Relaxed structures from a DFT study of interstitial H at the 1/2⟨111⟩ edge dislocation in Fe (Im-3m)

They can include metastable forms and reference structures, such as a clean host or a free molecule. Learned potentials proposed many of the starting structures, and made any amorphous part.

The defect in the dipole's cell (Fe414H, net moment 945.4 μB), relaxed in RPBE with the first 232 atoms held:
415
Lattice="28.8571 0 0 0.4601 24.302 -2.3368 0 0 7.0104" pbc="T T T"
Fe 3.03 15.437 -1.166
Fe 10.342 15.411 -1.198
Fe 5.468 15.49 -1.177
Fe 7.91 15.481 -1.188
Fe 2.925 19.487 -1.174
Fe 5.448 19.534 -1.18
Fe 7.968 19.529 -1.183
Fe 10.491 19.472 -1.189
Fe 2.821 23.474 -1.182
Fe 5.424 23.541 -1.181
Fe 8.023 23.536 -1.177
Fe 10.628 23.46 -1.176
Fe 2.915 5.142 -0.064
Fe 28.783 9.1 -0.054
Fe 2.311 9.251 -0.061
Fe 0.549 1.071 -0.01
Fe 11.109 1.099 -0.01
Fe 3.186 1.189 -0.013
Fe 5.828 1.248 -0.012
Fe 8.47 1.211 -0.008
Fe 16.495 4.833 -0.001
Fe 24.061 4.819 -0.016
Fe 13.961 4.927 0.011
Fe 26.592 4.905 -0.027
Fe 0.289 5.014 -0.045
Fe 11.392 5.044 0.03
Fe 5.758 5.228 -0.026
Fe 8.711 5.183 0.043
Fe 19.075 8.824 -0.002
Fe 21.517 8.815 -0.012
Fe 16.642 8.893 0.009
Fe 23.954 8.869 -0.023
Fe 14.227 9.005 0.023
Fe 26.378 8.969 -0.037
Fe 11.831 9.144 0.037
Fe 9.452 9.302 0.034
Fe 4.689 9.391 -0.038
Fe 7.072 9.419 0.002
Fe 11.911 13.28 -0.021
Fe 2.25 13.361 -0.005
Fe 4.665 13.447 -0.009
Fe 9.506 13.398 -0.017
Fe 7.088 13.461 -0.014
Fe 4.634 17.507 -0.006
Fe 7.11 17.518 -0.016
Fe 9.582 17.476 -0.026
Fe 4.582 21.529 -0.014
Fe 7.143 21.545 -0.011
Fe 9.708 21.5 -0.01
Fe 3.989 7.301 1.024
Fe 23.175 6.814 1.149
Fe 25.643 6.891 1.134
Fe 28.095 6.998 1.107
Fe 1.65 7.131 1.064
Fe 27.935 11.119 1.145
Fe 1.472 11.263 1.141
Fe 3.871 11.389 1.146
Fe 11.15 15.378 1.134
Fe 8.722 15.464 1.146
Fe 11.333 19.443 1.145
Fe 12.964 2.98 1.162
Fe 28.434 2.996 1.153
Fe 2.218 3.128 1.152
Fe 10.323 3.118 1.163
Fe 4.911 3.227 1.159
Fe 7.631 3.224 1.157
Fe 18.226 6.809 1.169
Fe 20.7 6.785 1.16
Fe 15.76 6.883 1.184
Fe 13.311 6.99 1.209
Fe 6.277 7.383 1.156
Fe 15.874 10.981 1.167
Fe 13.477 11.117 1.171
Fe 11.085 11.263 1.173
Fe 6.279 11.443 1.156
Fe 8.687 11.389 1.167
Fe 3.842 15.461 1.167
Fe 6.282 15.494 1.156
Fe 3.766 19.508 1.161
Fe 6.288 19.538 1.156
Fe 8.808 19.515 1.152
Fe 11.499 23.423 1.161
Fe 3.69 23.502 1.155
Fe 6.29 23.548 1.157
Fe 8.89 23.518 1.16
Fe 10.902 7.126 1.251
Fe 8.564 7.299 1.29
Fe 1.427 1.114 2.326
Fe 11.988 1.054 2.325
Fe 4.066 1.218 2.324
Fe 6.708 1.246 2.328
Fe 9.35 1.18 2.329
Fe 17.337 4.809 2.334
Fe 24.903 4.844 2.318
Fe 14.808 4.893 2.343
Fe 27.439 4.939 2.305
Fe 1.152 5.053 2.284
Fe 3.833 5.187 2.271
Fe 6.786 5.226 2.34
Fe 19.888 8.814 2.332
Fe 22.33 8.826 2.321
Fe 17.452 8.864 2.342
Fe 24.764 8.898 2.31
Fe 27.182 9.01 2.294
Fe 0.723 9.148 2.278
Fe 3.103 9.303 2.28
Fe 5.483 9.419 2.311
Fe 12.71 13.235 2.315
Fe 0.647 13.279 2.336
Fe 3.054 13.396 2.331
Fe 7.895 13.448 2.322
Fe 10.309 13.363 2.319
Fe 5.472 13.461 2.327
Fe 2.986 17.47 2.34
Fe 5.46 17.516 2.328
Fe 7.935 17.51 2.319
Fe 10.404 17.451 2.306
Fe 2.87 21.486 2.324
Fe 5.436 21.541 2.324
Fe 7.997 21.536 2.327
Fe 10.565 21.472 2.327
Fe 12.255 5.003 2.36
Fe 9.629 5.136 2.378
Fe 15.03 8.964 2.354
Fe 12.627 9.095 2.37
Fe 10.243 9.249 2.376
Fe 7.866 9.39 2.351
Fe 28.905 7.039 3.431
Fe 2.44 7.182 3.382
Fe 4.756 7.35 3.377
Fe 13.833 2.939 3.498
Fe 0.451 3.039 3.488
Fe 11.209 3.071 3.5
Fe 3.111 3.171 3.49
Fe 5.817 3.244 3.495
Fe 8.532 3.199 3.496
Fe 19.05 6.795 3.502
Fe 21.525 6.789 3.493
Fe 23.999 6.835 3.481
Fe 16.581 6.854 3.515
Fe 26.463 6.924 3.462
Fe 14.125 6.951 3.536
Fe 14.275 11.069 3.506
Fe 11.882 11.214 3.51
Fe 28.733 11.167 3.479
Fe 2.27 11.309 3.478
Fe 4.673 11.418 3.485
Fe 7.082 11.437 3.497
Fe 9.487 11.352 3.507
Fe 11.955 15.34 3.467
Fe 2.22 15.408 3.512
Fe 9.533 15.44 3.479
Fe 4.654 15.479 3.5
Fe 7.096 15.491 3.49
Fe 4.607 19.524 3.496
Fe 7.127 19.537 3.492
Fe 9.649 19.496 3.487
Fe 1.951 23.44 3.492
Fe 12.372 23.383 3.498
Fe 4.557 23.525 3.493
Fe 7.157 23.547 3.496
Fe 9.758 23.492 3.498
Fe 11.698 7.077 3.571
Fe 9.333 7.237 3.621
Fe 7.034 7.377 3.561
Fe 28.29 4.976 4.635
Fe 2.024 5.096 4.615
Fe 4.773 5.219 4.62
Fe 25.572 8.932 4.641
Fe 27.984 9.053 4.625
Fe 1.518 9.198 4.612
Fe 3.895 9.351 4.624
Fe 13.508 13.187 4.65
Fe 11.225 17.422 4.637
Fe 12.864 1.009 4.661
Fe 10.23 1.141 4.664
Fe 2.307 1.154 4.661
Fe 4.947 1.239 4.66
Fe 7.589 1.234 4.666
Fe 18.177 4.79 4.668
Fe 15.652 4.861 4.676
Fe 25.747 4.873 4.651
Fe 13.11 4.964 4.69
Fe 10.52 5.088 4.71
Fe 7.771 5.216 4.704
Fe 18.263 8.841 4.675
Fe 20.703 8.811 4.664
Fe 23.143 8.844 4.654
Fe 15.835 8.926 4.686
Fe 13.426 9.048 4.701
Fe 11.036 9.196 4.713
Fe 6.278 9.429 4.661
Fe 8.66 9.35 4.698
Fe 1.448 13.322 4.671
Fe 11.11 13.323 4.654
Fe 3.859 13.425 4.666
Fe 8.701 13.426 4.658
Fe 6.28 13.466 4.662
Fe 3.81 17.491 4.672
Fe 6.285 17.52 4.662
Fe 8.759 17.496 4.652
Fe 11.425 21.441 4.663
Fe 3.726 21.51 4.661
Fe 6.29 21.546 4.662
Fe 8.852 21.521 4.665
Fe 3.219 7.24 5.703
Fe 14.699 2.899 5.833
Fe 12.089 3.024 5.836
Fe 27.563 2.955 5.827
Fe 1.332 3.083 5.825
Fe 4.009 3.205 5.829
Fe 6.725 3.243 5.831
Fe 9.43 3.163 5.835
Fe 17.403 6.829 5.847
Fe 19.875 6.787 5.836
Fe 22.351 6.799 5.826
Fe 24.822 6.861 5.813
Fe 27.28 6.96 5.791
Fe 0.853 7.084 5.754
Fe 5.519 7.377 5.761
Fe 15.074 11.024 5.842
Fe 27.137 11.072 5.82
Fe 0.674 11.216 5.814
Fe 12.679 11.165 5.846
Fe 10.287 11.309 5.845
Fe 3.07 11.352 5.816
Fe 5.476 11.437 5.826
Fe 7.885 11.418 5.837
Fe 14.941 6.915 5.864
Fe 12.502 7.032 5.894
Fe 10.112 7.178 5.942
Fe 7.797 7.349 5.946
Fe 19.914 14.88 -1.193
Fe 22.3 14.903 -1.158
Fe 17.535 15.007 -1.223
Fe 15.156 15.162 -1.225
Fe 0.608 15.336 -1.153
Fe 12.758 15.299 -1.211
Fe 18.232 19.124 -1.235
Fe 21.164 19.066 -1.162
Fe 15.576 19.262 -1.219
Fe 0.396 19.401 -1.163
Fe 13.019 19.377 -1.201
Fe 18.507 23.1 -1.175
Fe 21.153 23.054 -1.175
Fe 23.798 23.116 -1.178
Fe 15.87 23.211 -1.177
Fe 26.437 23.236 -1.181
Fe 13.243 23.342 -1.176
Fe 29.064 23.363 -1.182
Fe 24.678 15.049 -1.134
Fe 27.062 15.205 -1.139
Fe 24.072 19.16 -1.127
Fe 26.702 19.292 -1.146
Fe 19.199 16.953 -0.128
Fe 16.878 17.132 -0.112
Fe 14.484 17.272 -0.07
Fe 16.356 0.848 -0.011
Fe 18.961 0.769 -0.01
Fe 21.56 0.762 -0.007
Fe 24.164 0.832 -0.007
Fe 26.78 0.944 -0.009
Fe 13.739 0.967 -0.012
Fe 19.018 4.776 -0.006
Fe 21.538 4.771 -0.01
Fe 19.1 12.885 -0.017
Fe 21.51 12.861 -0.009
Fe 23.917 12.948 0.001
Fe 16.698 12.997 -0.025
Fe 14.306 13.14 -0.025
Fe 26.312 13.088 0.004
Fe 28.706 13.233 0
Fe 21.477 16.913 0.043
Fe 28.566 17.346 0.028
Fe 2.165 17.444 0.008
Fe 12.043 17.388 -0.043
Fe 17.537 21.147 -0.015
Fe 20.241 21.057 -0.008
Fe 22.974 21.1 -0.013
Fe 25.656 21.224 -0.007
Fe 14.885 21.285 -0.017
Fe 12.283 21.406 -0.013
Fe 28.281 21.352 -0.007
Fe 2.013 21.458 -0.012
Fe 23.775 17.058 0.109
Fe 26.139 17.219 0.062
Fe 25.537 10.982 1.149
Fe 18.326 14.956 1.121
Fe 15.951 15.113 1.11
Fe 13.56 15.256 1.121
Fe 19.134 19.081 1.103
Fe 16.439 19.221 1.111
Fe 13.867 19.34 1.13
Fe 18.133 2.785 1.158
Fe 20.696 2.758 1.16
Fe 23.259 2.795 1.161
Fe 15.561 2.865 1.159
Fe 25.834 2.881 1.157
Fe 20.704 10.837 1.159
Fe 18.283 10.878 1.163
Fe 23.126 10.877 1.154
Fe 20.709 14.867 1.154
Fe 23.094 14.944 1.188
Fe 25.471 15.103 1.204
Fe 27.861 15.251 1.194
Fe 1.414 15.374 1.179
Fe 22.261 19.064 1.153
Fe 24.976 19.207 1.2
Fe 27.557 19.33 1.184
Fe 1.241 19.433 1.169
Fe 19.39 23.067 1.159
Fe 22.032 23.059 1.166
Fe 16.75 23.168 1.158
Fe 24.679 23.154 1.157
Fe 14.118 23.298 1.16
Fe 27.314 23.279 1.155
Fe 1.08 23.403 1.155
Fe 19.961 16.91 2.246
Fe 17.662 17.08 2.21
Fe 17.225 0.816 2.326
Fe 19.828 0.757 2.328
Fe 22.427 0.778 2.33
Fe 14.613 0.924 2.325
Fe 25.035 0.866 2.329
Fe 27.654 0.987 2.328
Fe 19.858 4.768 2.329
Fe 22.378 4.781 2.326
Fe 19.902 12.865 2.322
Fe 22.313 12.881 2.332
Fe 17.497 12.954 2.314
Fe 24.716 12.991 2.34
Fe 15.103 13.091 2.311
Fe 27.109 13.137 2.34
Fe 15.288 17.228 2.255
Fe 12.86 17.352 2.286
Fe 18.427 21.108 2.323
Fe 21.143 21.054 2.321
Fe 23.893 21.142 2.325
Fe 15.761 21.241 2.32
Fe 26.54 21.269 2.331
Fe 13.147 21.367 2.322
Fe 29.147 21.39 2.329
Fe 22.242 16.926 2.431
Fe 24.555 17.118 2.429
Fe 26.943 17.265 2.386
Fe 0.525 17.382 2.357
H 21.623 19.434 2.767
Fe 16.743 15.06 3.446
Fe 17.311 19.174 3.446
Fe 16.42 2.834 3.496
Fe 18.988 2.769 3.496
Fe 21.549 2.763 3.498
Fe 24.115 2.818 3.498
Fe 26.697 2.917 3.492
Fe 21.512 10.842 3.494
Fe 16.676 10.942 3.503
Fe 19.089 10.856 3.499
Fe 23.932 10.907 3.489
Fe 26.338 11.025 3.485
Fe 19.12 14.913 3.47
Fe 21.505 14.875 3.505
Fe 23.887 14.994 3.535
Fe 14.359 15.21 3.453
Fe 26.266 15.155 3.539
Fe 28.662 15.295 3.525
Fe 20 19.049 3.502
Fe 23.213 19.105 3.547
Fe 14.719 19.301 3.461
Fe 25.845 19.252 3.535
Fe 12.174 19.411 3.478
Fe 28.407 19.367 3.516
Fe 2.084 19.462 3.503
Fe 17.629 23.129 3.496
Fe 20.272 23.056 3.493
Fe 22.917 23.082 3.499
Fe 25.558 23.192 3.494
Fe 14.993 23.255 3.497
Fe 28.19 23.321 3.492
Fe 18.43 17.009 4.537
Fe 15.9 13.043 4.648
Fe 20.72 16.91 4.649
Fe 16.086 17.18 4.578
Fe 13.673 17.313 4.614
Fe 18.094 0.787 4.663
Fe 20.694 0.755 4.666
Fe 23.294 0.801 4.667
Fe 15.486 0.883 4.661
Fe 25.906 0.904 4.665
Fe 28.53 1.029 4.664
Fe 20.698 4.766 4.665
Fe 23.219 4.797 4.661
Fe 18.297 12.916 4.653
Fe 20.706 12.856 4.662
Fe 23.115 12.911 4.672
Fe 25.515 13.039 4.677
Fe 27.907 13.186 4.675
Fe 27.752 17.307 4.712
Fe 1.344 17.415 4.687
Fe 19.327 21.089 4.671
Fe 22.067 21.07 4.673
Fe 16.644 21.195 4.659
Fe 24.77 21.177 4.669
Fe 14.015 21.326 4.658
Fe 27.412 21.312 4.668
Fe 1.152 21.426 4.664
Fe 23.006 16.995 4.787
Fe 25.342 17.174 4.75
Fe 17.278 2.806 5.832
Fe 19.842 2.76 5.833
Fe 22.403 2.776 5.835
Fe 24.974 2.848 5.833
Fe 19.896 10.842 5.834
Fe 17.479 10.907 5.838
Fe 22.32 10.855 5.829
Fe 24.735 10.942 5.825

The defect in the dipole's cell (Fe414H, net moment 945.4 μB), relaxed in RPBE with the first 232 atoms held:
415
Lattice="28.8571 0 0 0.4601 24.302 -2.3368 0 0 7.0104" pbc="T T T"
Fe 3.03 15.437 -1.166
Fe 10.342 15.411 -1.198
Fe 5.468 15.49 -1.177
Fe 7.91 15.481 -1.188
Fe 2.925 19.487 -1.174
Fe 5.448 19.534 -1.18
Fe 7.968 19.529 -1.183
Fe 10.491 19.472 -1.189
Fe 2.821 23.474 -1.182
Fe 5.424 23.541 -1.181
Fe 8.023 23.536 -1.177
Fe 10.628 23.46 -1.176
Fe 2.915 5.142 -0.064
Fe 28.783 9.1 -0.054
Fe 2.311 9.251 -0.061
Fe 0.549 1.071 -0.01
Fe 11.109 1.099 -0.01
Fe 3.186 1.189 -0.013
Fe 5.828 1.248 -0.012
Fe 8.47 1.211 -0.008
Fe 16.495 4.833 -0.001
Fe 24.061 4.819 -0.016
Fe 13.961 4.927 0.011
Fe 26.592 4.905 -0.027
Fe 0.289 5.014 -0.045
Fe 11.392 5.044 0.03
Fe 5.758 5.228 -0.026
Fe 8.711 5.183 0.043
Fe 19.075 8.824 -0.002
Fe 21.517 8.815 -0.012
Fe 16.642 8.893 0.009
Fe 23.954 8.869 -0.023
Fe 14.227 9.005 0.023
Fe 26.378 8.969 -0.037
Fe 11.831 9.144 0.037
Fe 9.452 9.302 0.034
Fe 4.689 9.391 -0.038
Fe 7.072 9.419 0.002
Fe 11.911 13.28 -0.021
Fe 2.25 13.361 -0.005
Fe 4.665 13.447 -0.009
Fe 9.506 13.398 -0.017
Fe 7.088 13.461 -0.014
Fe 4.634 17.507 -0.006
Fe 7.11 17.518 -0.016
Fe 9.582 17.476 -0.026
Fe 4.582 21.529 -0.014
Fe 7.143 21.545 -0.011
Fe 9.708 21.5 -0.01
Fe 3.989 7.301 1.024
Fe 23.175 6.814 1.149
Fe 25.643 6.891 1.134
Fe 28.095 6.998 1.107
Fe 1.65 7.131 1.064
Fe 27.935 11.119 1.145
Fe 1.472 11.263 1.141
Fe 3.871 11.389 1.146
Fe 11.15 15.378 1.134
Fe 8.722 15.464 1.146
Fe 11.333 19.443 1.145
Fe 12.964 2.98 1.162
Fe 28.434 2.996 1.153
Fe 2.218 3.128 1.152
Fe 10.323 3.118 1.163
Fe 4.911 3.227 1.159
Fe 7.631 3.224 1.157
Fe 18.226 6.809 1.169
Fe 20.7 6.785 1.16
Fe 15.76 6.883 1.184
Fe 13.311 6.99 1.209
Fe 6.277 7.383 1.156
Fe 15.874 10.981 1.167
Fe 13.477 11.117 1.171
Fe 11.085 11.263 1.173
Fe 6.279 11.443 1.156
Fe 8.687 11.389 1.167
Fe 3.842 15.461 1.167
Fe 6.282 15.494 1.156
Fe 3.766 19.508 1.161
Fe 6.288 19.538 1.156
Fe 8.808 19.515 1.152
Fe 11.499 23.423 1.161
Fe 3.69 23.502 1.155
Fe 6.29 23.548 1.157
Fe 8.89 23.518 1.16
Fe 10.902 7.126 1.251
Fe 8.564 7.299 1.29
Fe 1.427 1.114 2.326
Fe 11.988 1.054 2.325
Fe 4.066 1.218 2.324
Fe 6.708 1.246 2.328
Fe 9.35 1.18 2.329
Fe 17.337 4.809 2.334
Fe 24.903 4.844 2.318
Fe 14.808 4.893 2.343
Fe 27.439 4.939 2.305
Fe 1.152 5.053 2.284
Fe 3.833 5.187 2.271
Fe 6.786 5.226 2.34
Fe 19.888 8.814 2.332
Fe 22.33 8.826 2.321
Fe 17.452 8.864 2.342
Fe 24.764 8.898 2.31
Fe 27.182 9.01 2.294
Fe 0.723 9.148 2.278
Fe 3.103 9.303 2.28
Fe 5.483 9.419 2.311
Fe 12.71 13.235 2.315
Fe 0.647 13.279 2.336
Fe 3.054 13.396 2.331
Fe 7.895 13.448 2.322
Fe 10.309 13.363 2.319
Fe 5.472 13.461 2.327
Fe 2.986 17.47 2.34
Fe 5.46 17.516 2.328
Fe 7.935 17.51 2.319
Fe 10.404 17.451 2.306
Fe 2.87 21.486 2.324
Fe 5.436 21.541 2.324
Fe 7.997 21.536 2.327
Fe 10.565 21.472 2.327
Fe 12.255 5.003 2.36
Fe 9.629 5.136 2.378
Fe 15.03 8.964 2.354
Fe 12.627 9.095 2.37
Fe 10.243 9.249 2.376
Fe 7.866 9.39 2.351
Fe 28.905 7.039 3.431
Fe 2.44 7.182 3.382
Fe 4.756 7.35 3.377
Fe 13.833 2.939 3.498
Fe 0.451 3.039 3.488
Fe 11.209 3.071 3.5
Fe 3.111 3.171 3.49
Fe 5.817 3.244 3.495
Fe 8.532 3.199 3.496
Fe 19.05 6.795 3.502
Fe 21.525 6.789 3.493
Fe 23.999 6.835 3.481
Fe 16.581 6.854 3.515
Fe 26.463 6.924 3.462
Fe 14.125 6.951 3.536
Fe 14.275 11.069 3.506
Fe 11.882 11.214 3.51
Fe 28.733 11.167 3.479
Fe 2.27 11.309 3.478
Fe 4.673 11.418 3.485
Fe 7.082 11.437 3.497
Fe 9.487 11.352 3.507
Fe 11.955 15.34 3.467
Fe 2.22 15.408 3.512
Fe 9.533 15.44 3.479
Fe 4.654 15.479 3.5
Fe 7.096 15.491 3.49
Fe 4.607 19.524 3.496
Fe 7.127 19.537 3.492
Fe 9.649 19.496 3.487
Fe 1.951 23.44 3.492
Fe 12.372 23.383 3.498
Fe 4.557 23.525 3.493
Fe 7.157 23.547 3.496
Fe 9.758 23.492 3.498
Fe 11.698 7.077 3.571
Fe 9.333 7.237 3.621
Fe 7.034 7.377 3.561
Fe 28.29 4.976 4.635
Fe 2.024 5.096 4.615
Fe 4.773 5.219 4.62
Fe 25.572 8.932 4.641
Fe 27.984 9.053 4.625
Fe 1.518 9.198 4.612
Fe 3.895 9.351 4.624
Fe 13.508 13.187 4.65
Fe 11.225 17.422 4.637
Fe 12.864 1.009 4.661
Fe 10.23 1.141 4.664
Fe 2.307 1.154 4.661
Fe 4.947 1.239 4.66
Fe 7.589 1.234 4.666
Fe 18.177 4.79 4.668
Fe 15.652 4.861 4.676
Fe 25.747 4.873 4.651
Fe 13.11 4.964 4.69
Fe 10.52 5.088 4.71
Fe 7.771 5.216 4.704
Fe 18.263 8.841 4.675
Fe 20.703 8.811 4.664
Fe 23.143 8.844 4.654
Fe 15.835 8.926 4.686
Fe 13.426 9.048 4.701
Fe 11.036 9.196 4.713
Fe 6.278 9.429 4.661
Fe 8.66 9.35 4.698
Fe 1.448 13.322 4.671
Fe 11.11 13.323 4.654
Fe 3.859 13.425 4.666
Fe 8.701 13.426 4.658
Fe 6.28 13.466 4.662
Fe 3.81 17.491 4.672
Fe 6.285 17.52 4.662
Fe 8.759 17.496 4.652
Fe 11.425 21.441 4.663
Fe 3.726 21.51 4.661
Fe 6.29 21.546 4.662
Fe 8.852 21.521 4.665
Fe 3.219 7.24 5.703
Fe 14.699 2.899 5.833
Fe 12.089 3.024 5.836
Fe 27.563 2.955 5.827
Fe 1.332 3.083 5.825
Fe 4.009 3.205 5.829
Fe 6.725 3.243 5.831
Fe 9.43 3.163 5.835
Fe 17.403 6.829 5.847
Fe 19.875 6.787 5.836
Fe 22.351 6.799 5.826
Fe 24.822 6.861 5.813
Fe 27.28 6.96 5.791
Fe 0.853 7.084 5.754
Fe 5.519 7.377 5.761
Fe 15.074 11.024 5.842
Fe 27.137 11.072 5.82
Fe 0.674 11.216 5.814
Fe 12.679 11.165 5.846
Fe 10.287 11.309 5.845
Fe 3.07 11.352 5.816
Fe 5.476 11.437 5.826
Fe 7.885 11.418 5.837
Fe 14.941 6.915 5.864
Fe 12.502 7.032 5.894
Fe 10.112 7.178 5.942
Fe 7.797 7.349 5.946
Fe 19.918 14.885 -1.197
Fe 22.304 14.897 -1.16
Fe 17.54 15.013 -1.226
Fe 15.159 15.164 -1.225
Fe 0.61 15.336 -1.153
Fe 12.76 15.299 -1.211
Fe 18.209 19.132 -1.234
Fe 21.077 19.059 -1.152
Fe 15.571 19.263 -1.219
Fe 0.395 19.401 -1.164
Fe 13.018 19.376 -1.201
Fe 18.5 23.106 -1.175
Fe 21.146 23.058 -1.177
Fe 23.79 23.11 -1.176
Fe 15.865 23.215 -1.177
Fe 26.432 23.232 -1.18
Fe 13.241 23.342 -1.177
Fe 29.061 23.362 -1.182
Fe 24.683 15.042 -1.135
Fe 27.065 15.202 -1.138
Fe 24.068 19.148 -1.124
Fe 26.699 19.29 -1.146
Fe 19.212 16.966 -0.134
Fe 16.885 17.135 -0.111
Fe 14.487 17.273 -0.07
Fe 18.959 0.771 -0.01
Fe 21.557 0.763 -0.007
Fe 24.161 0.829 -0.006
Fe 16.353 0.85 -0.011
Fe 26.777 0.942 -0.008
Fe 13.737 0.968 -0.012
Fe 19.018 4.777 -0.006
Fe 21.538 4.771 -0.009
Fe 19.1 12.889 -0.019
Fe 21.51 12.86 -0.01
Fe 23.918 12.944 -0.001
Fe 16.699 13 -0.026
Fe 14.307 13.141 -0.025
Fe 26.314 13.085 0.003
Fe 28.707 13.232 0
Fe 21.492 16.914 0.03
Fe 28.568 17.346 0.029
Fe 2.165 17.445 0.008
Fe 12.044 17.387 -0.043
Fe 20.228 21.069 -0.005
Fe 22.961 21.094 -0.009
Fe 17.526 21.154 -0.017
Fe 25.646 21.218 -0.007
Fe 14.88 21.286 -0.018
Fe 12.282 21.406 -0.014
Fe 28.277 21.35 -0.008
Fe 2.011 21.458 -0.012
Fe 23.787 17.045 0.112
Fe 26.144 17.216 0.064
Fe 25.537 10.98 1.149
Fe 18.331 14.964 1.118
Fe 15.955 15.116 1.109
Fe 13.562 15.256 1.121
Fe 19.14 19.091 1.097
Fe 16.436 19.224 1.109
Fe 13.865 19.34 1.13
Fe 18.133 2.786 1.158
Fe 20.695 2.759 1.161
Fe 23.258 2.793 1.162
Fe 15.56 2.867 1.16
Fe 25.833 2.879 1.158
Fe 20.703 10.837 1.158
Fe 18.283 10.88 1.162
Fe 23.126 10.876 1.153
Fe 20.713 14.868 1.151
Fe 23.099 14.937 1.185
Fe 25.475 15.097 1.203
Fe 27.864 15.25 1.194
Fe 1.415 15.374 1.179
Fe 22.191 19.071 1.167
Fe 24.958 19.201 1.202
Fe 27.553 19.329 1.184
Fe 1.239 19.434 1.169
Fe 19.381 23.075 1.161
Fe 22.025 23.059 1.165
Fe 24.672 23.148 1.159
Fe 16.744 23.172 1.158
Fe 14.115 23.299 1.159
Fe 27.31 23.276 1.155
Fe 1.078 23.402 1.155
Fe 19.977 16.921 2.235
Fe 17.673 17.088 2.211
Fe 17.222 0.82 2.327
Fe 19.824 0.761 2.33
Fe 22.423 0.776 2.332
Fe 14.611 0.926 2.325
Fe 25.032 0.863 2.33
Fe 27.652 0.985 2.328
Fe 19.858 4.769 2.33
Fe 22.378 4.781 2.326
Fe 19.903 12.867 2.32
Fe 22.314 12.877 2.33
Fe 17.498 12.958 2.312
Fe 24.718 12.987 2.338
Fe 15.104 13.093 2.31
Fe 27.111 13.135 2.34
Fe 15.294 17.229 2.255
Fe 12.861 17.351 2.286
Fe 21.134 21.042 2.321
Fe 18.416 21.113 2.32
Fe 23.866 21.129 2.325
Fe 15.754 21.244 2.318
Fe 26.53 21.265 2.33
Fe 13.145 21.367 2.321
Fe 29.144 21.389 2.328
Fe 22.254 16.933 2.419
Fe 24.563 17.109 2.433
Fe 26.946 17.263 2.387
Fe 0.526 17.382 2.358
Fe 16.748 15.065 3.444
Fe 17.301 19.18 3.442
Fe 16.419 2.835 3.496
Fe 18.987 2.771 3.496
Fe 21.548 2.763 3.499
Fe 24.115 2.818 3.498
Fe 26.696 2.916 3.493
Fe 21.512 10.841 3.493
Fe 16.676 10.944 3.502
Fe 19.088 10.858 3.498
Fe 23.932 10.905 3.489
Fe 26.338 11.024 3.484
Fe 19.123 14.919 3.464
Fe 21.51 14.873 3.5
Fe 23.892 14.986 3.531
Fe 14.361 15.211 3.453
Fe 26.27 15.151 3.539
Fe 28.664 15.295 3.526
Fe 19.984 19.055 3.464
Fe 23.204 19.089 3.522
Fe 25.838 19.247 3.533
Fe 14.716 19.302 3.46
Fe 12.174 19.411 3.478
Fe 28.403 19.366 3.515
Fe 2.083 19.463 3.503
Fe 17.622 23.133 3.495
Fe 20.265 23.056 3.495
Fe 22.911 23.083 3.5
Fe 25.552 23.188 3.495
Fe 14.99 23.257 3.496
Fe 28.186 23.32 3.492
H 21.567 19.509 4.179
Fe 18.442 17.021 4.536
Fe 15.901 13.046 4.647
Fe 20.736 16.897 4.629
Fe 16.092 17.184 4.578
Fe 13.675 17.313 4.614
Fe 18.091 0.791 4.664
Fe 20.691 0.755 4.667
Fe 23.292 0.801 4.667
Fe 15.483 0.885 4.662
Fe 25.904 0.901 4.666
Fe 28.529 1.028 4.664
Fe 20.698 4.767 4.666
Fe 23.219 4.797 4.661
Fe 18.298 12.92 4.651
Fe 20.706 12.857 4.66
Fe 23.116 12.906 4.67
Fe 25.516 13.035 4.677
Fe 27.909 13.185 4.675
Fe 27.755 17.306 4.713
Fe 1.345 17.415 4.688
Fe 19.297 21.099 4.669
Fe 22.063 21.087 4.676
Fe 16.633 21.199 4.657
Fe 24.76 21.171 4.668
Fe 14.011 21.327 4.656
Fe 27.406 21.31 4.667
Fe 1.15 21.426 4.663
Fe 23.022 16.975 4.785
Fe 25.35 17.167 4.754
Fe 17.277 2.807 5.832
Fe 19.841 2.761 5.834
Fe 22.403 2.776 5.836
Fe 24.973 2.847 5.833
Fe 19.896 10.843 5.833
Fe 17.479 10.909 5.837
Fe 22.319 10.854 5.828
Fe 24.735 10.94 5.824
